Relaxed structures from a DFT study of these cases, among others:
- the reaction Ni* + F* + HCl(g) → NiCl* + HF(g) at a top Ni atom (originally bonded to 5 F) on NiF2(110)
- the reaction NiCl* + F* → Ni vacancy + NiFCl(g) at a top Ni atom (originally bonded to 5 F) on NiF2(110)
- the reaction Ni* + 2 F* → Ni vacancy + NiF2(g) at a top Ni atom (originally bonded to 5 F) on NiF2(110)
- the reaction Ni* + 2 F* + HCl(g) → Ni vacancy + NiFCl(g) + HF(g) at a top Ni atom (originally bonded to 5 F) on NiF2(110)
- the vacancy left by removing a top Ni atom (originally bonded to 5 F) and 2 F on NiF2(110)
- the etch reaction NiF2(s) + HCl(g) → NiFCl(g) + HF(g) of bulk NiF2 (P42/mnm)
- the reaction Ni* + F* + SiCl4(g) → NiCl* + SiFCl3(g) at a top Ni atom (originally bonded to 5 F) on NiF2(110)
- the reaction Ni* + 2 F* + SiCl4(g) → Ni vacancy + NiFCl(g) + SiFCl3(g) at a top Ni atom (originally bonded to 5 F) on NiF2(110)

They can include metastable forms and reference structures, such as a clean host or a free molecule. Learned potentials proposed many of the starting structures, and made any amorphous part.

A slab (70 F and 35 Ni atoms, net moment 2 μB), relaxed in r2SCAN+rVV10 with the first 30 atoms held:
105
Lattice="11.2599 0 0 -3.6543 10.6504 0 0 0 30" pbc="T T F"
F 0.008 0.012 6.001
F 8.783 1.787 6
F 6.296 3.562 6.001
F 3.811 5.337 6.001
F 1.325 7.111 6
F -1.161 8.887 6.001
F 2.423 0.765 7.205
Ni 10.013 0.883 7.187
F 6.344 1 7.158
F -0.063 2.54 7.206
Ni 7.528 2.658 7.186
F 3.859 2.776 7.16
F 8.711 4.315 7.204
Ni 5.042 4.434 7.188
F 1.372 4.551 7.16
F 6.225 6.09 7.204
Ni 2.556 6.208 7.188
F -1.113 6.326 7.159
F 3.739 7.865 7.205
Ni 0.071 7.983 7.187
F 7.661 8.101 7.16
F 1.253 9.64 7.204
Ni -2.415 9.759 7.188
F 5.175 9.876 7.16
Ni 4.384 0.884 7.308
Ni 1.899 2.659 7.31
Ni -0.588 4.435 7.309
Ni 8.187 6.209 7.308
Ni 5.702 7.985 7.309
Ni 3.214 9.76 7.309
F 3.791 5.302 8.536
F 7.586 10.633 8.536
F 8.757 1.758 8.554
F 6.278 3.529 8.554
F 1.303 7.082 8.567
F -1.179 8.855 8.566
F 1.916 2.684 9.249
F 8.211 6.235 9.249
F 5.716 8.009 9.249
F 4.402 0.899 9.25
F -0.569 4.465 9.252
F 3.225 9.78 9.252
Ni 11.248 0.018 10.49
F 1.983 0.199 10.494
Ni 3.149 1.775 10.534
Ni 8.772 1.788 10.528
F -0.488 1.968 10.495
F 4.3 3.371 10.541
Ni 0.667 3.561 10.537
Ni 6.3 3.552 10.529
F 8.299 3.739 10.522
F 1.83 5.14 10.543
Ni -1.816 5.348 10.55
Ni 3.824 5.321 10.49
F 5.823 5.504 10.495
Ni 6.956 7.111 10.533
F 3.346 7.266 10.495
F 8.07 8.724 10.541
Ni 4.46 8.88 10.534
F 0.833 9.05 10.537
F 5.594 10.488 10.541
Ni 1.971 10.644 10.549
F 6.774 1.6 10.566
F -0.675 6.94 10.582
Ni 1.33 7.101 10.569
Ni -1.173 8.889 10.568
F 4.366 0.867 11.836
F 1.9 2.656 11.834
F -0.572 4.446 11.831
F 8.192 6.233 11.836
F 5.697 7.984 11.833
F 3.208 9.735 11.836
F 11.215 0.083 12.467
F 8.8 1.809 12.512
F 6.312 3.583 12.512
F 3.893 5.31 12.467
F 1.461 7.044 12.517
F -1.27 8.997 12.517
Ni 2.641 6.183 13.709
Ni -2.466 9.835 13.71
Ni 4.419 0.869 13.778
F 6.385 1.054 13.811
Ni 1.92 2.677 13.769
Ni -0.591 4.486 13.775
Ni 8.238 6.232 13.778
Ni 5.715 8.007 13.767
Ni 3.193 9.785 13.778
Ni 10.006 0.927 13.876
F -0.037 2.575 13.908
Ni 7.546 2.681 13.873
F 3.877 2.784 13.868
F 8.701 4.317 13.86
Ni 5.085 4.439 13.876
F 1.403 4.593 13.919
F 6.253 6.124 13.907
F 7.695 8.15 13.915
F 5.182 9.894 13.87
F 2.429 0.762 13.953
F 3.738 7.867 13.952
F -1.132 6.298 14.123
F 1.312 9.718 14.161
F 3.776 5.355 15.015
F -3.616 10.638 15.015
F 8.777 1.782 15.084
F 6.294 3.553 15.083
